Relaxed crystal structures

Cs4Au7Sn2 (R-3m), relaxed in PBE:
{"group": "R-3m", "cell": {"a": 7.033, "c": 29.966}, "sites": [["Au", "3a", 0, 0, 0], ["Au", "18h", 0.1349, -0.1349, 0.0766], ["Sn", "6c", 0, 0, 0.4491], ["Cs", "6c", 0, 0, 0.3155], ["Cs", "6c", 0, 0, 0.1868]]}

Cs2Ba2Au7Sn2 (R-3m), relaxed in PBE:
{"group": "R-3m", "cell": {"a": 6.681, "c": 31.812}, "sites": [["Au", "3a", 0, 0, 0], ["Au", "18h", 0.1455, -0.1455, 0.0683], ["Sn", "6c", 0, 0, 0.4506], ["Ba", "6c", 0, 0, 0.3108], ["Cs", "6c", 0, 0, 0.1783]]}

CsBa2Au5Sn (P3m1), relaxed in PBE:
{"group": "P3m1", "cell": {"a": 4.851, "c": 14.278}, "sites": [["Au", "1b", "1/3", "2/3", -0.0026], ["Au", "1c", "2/3", "1/3", 0], ["Ba", "1a", 0, 0, 0.1486], ["Ba", "1a", 0, 0, 0.8454], ["Au", "1b", "1/3", "2/3", 0.3041], ["Sn", "1c", "2/3", "1/3", 0.3144], ["Cs", "1a", 0, 0, 0.5197], ["Au", "1b", "1/3", "2/3", 0.7076], ["Au", "1c", "2/3", "1/3", 0.7072]]}

Cs2Ba5Au10Sn2 (R-3m), relaxed in PBE:
{"group": "R-3m", "cell": {"a": 4.874, "c": 97.099}, "sites": [["Ba", "3a", 0, 0, 0], ["Ba", "6c", 0, 0, 0.0436], ["Ba", "6c", 0, 0, 0.0875], ["Cs", "6c", 0, 0, 0.1386], ["Au", "6c", 0, 0, 0.355], ["Au", "6c", 0, 0, 0.6884], ["Au", "6c", 0, 0, 0.3984], ["Au", "6c", 0, 0, 0.7321], ["Au", "6c", 0, 0, 0.4439], ["Sn", "6c", 0, 0, 0.7782]]}

Rb2Ba5Au10Sn2 (R-3m), no spin, relaxed in PBE:
{"group": "R-3m", "cell": {"a": 4.869, "c": 94.029}, "sites": [["Ba", "3a", 0, 0, 0], ["Ba", "6c", 0, 0, 0.0451], ["Ba", "6c", 0, 0, 0.0904], ["Rb", "6c", 0, 0, 0.1412], ["Au", "6c", 0, 0, 0.3558], ["Au", "6c", 0, 0, 0.6892], ["Au", "6c", 0, 0, 0.4006], ["Au", "6c", 0, 0, 0.7344], ["Au", "6c", 0, 0, 0.4478], ["Sn", "6c", 0, 0, 0.7821]]}

Cs2Ba5Au11Sn2 (R-3m), relaxed in PBE:
{"group": "R-3m", "cell": {"a": 4.867, "c": 96.348}, "sites": [["Ba", "3a", 0, 0, 0], ["Ba", "6c", 0, 0, 0.044], ["Ba", "6c", 0, 0, 0.0884], ["Cs", "6c", 0, 0, 0.1429], ["Au", "6c", 0, 0, 0.3552], ["Au", "6c", 0, 0, 0.6886], ["Au", "6c", 0, 0, 0.399], ["Au", "6c", 0, 0, 0.7327], ["Au", "6c", 0, 0, 0.4443], ["Sn", "6c", 0, 0, 0.7788], ["Au", "3b", 0, 0, 0.5]]}

Cs2BaAu3Sn2 (R-3m), no spin, relaxed in PBE:
{"group": "R-3m", "cell": {"a": 4.778, "c": 47.064}, "sites": [["Ba", "3a", 0, 0, 0], ["Cs", "6c", 0, 0, 0.1172], ["Au", "6c", 0, 0, 0.3838], ["Sn", "6c", 0, 0, 0.7195], ["Au", "3b", 0, 0, 0.5]]}

K3Ba5Au10Sn2 (R-3m), no spin, relaxed in PBE:
{"group": "R-3m", "cell": {"a": 4.862, "c": 102.094}, "sites": [["Ba", "3a", 0, 0, 0], ["Ba", "6c", 0, 0, 0.0415], ["Ba", "6c", 0, 0, 0.0834], ["K", "6c", 0, 0, 0.1282], ["Au", "6c", 0, 0, 0.3541], ["Au", "6c", 0, 0, 0.6874], ["Au", "6c", 0, 0, 0.3953], ["Au", "6c", 0, 0, 0.7291], ["Au", "6c", 0, 0, 0.4389], ["Sn", "6c", 0, 0, 0.7731], ["K", "3b", 0, 0, 0.5]]}

Rb3Ba5Au10Sn2 (R-3m), relaxed in PBE:
{"group": "R-3m", "cell": {"a": 4.871, "c": 106.513}, "sites": [["Ba", "3a", 0, 0, 0], ["Ba", "6c", 0, 0, 0.0397], ["Ba", "6c", 0, 0, 0.0798], ["Rb", "6c", 0, 0, 0.1247], ["Au", "6c", 0, 0, 0.3532], ["Au", "6c", 0, 0, 0.6865], ["Au", "6c", 0, 0, 0.3927], ["Au", "6c", 0, 0, 0.7264], ["Au", "6c", 0, 0, 0.4343], ["Sn", "6c", 0, 0, 0.7684], ["Rb", "3b", 0, 0, 0.5]]}

Cs3Ba5Au10Sn2 (R-3m), relaxed in PBE:
{"group": "R-3m", "cell": {"a": 4.884, "c": 110.713}, "sites": [["Ba", "3a", 0, 0, 0], ["Ba", "6c", 0, 0, 0.0383], ["Ba", "6c", 0, 0, 0.0766], ["Cs", "6c", 0, 0, 0.1214], ["Au", "6c", 0, 0, 0.3524], ["Au", "6c", 0, 0, 0.6857], ["Au", "6c", 0, 0, 0.3903], ["Au", "6c", 0, 0, 0.724], ["Au", "6c", 0, 0, 0.4302], ["Sn", "6c", 0, 0, 0.7643], ["Cs", "3b", 0, 0, 0.5]]}

Rb3BaAu2Sn2 (R-3m), no spin, relaxed in PBE:
{"group": "R-3m", "cell": {"a": 4.832, "c": 55.946}, "sites": [["Ba", "3a", 0, 0, 0], ["Rb", "6c", 0, 0, 0.0874], ["Au", "6c", 0, 0, 0.3757], ["Sn", "6c", 0, 0, 0.7103], ["Rb", "3b", 0, 0, 0.5]]}
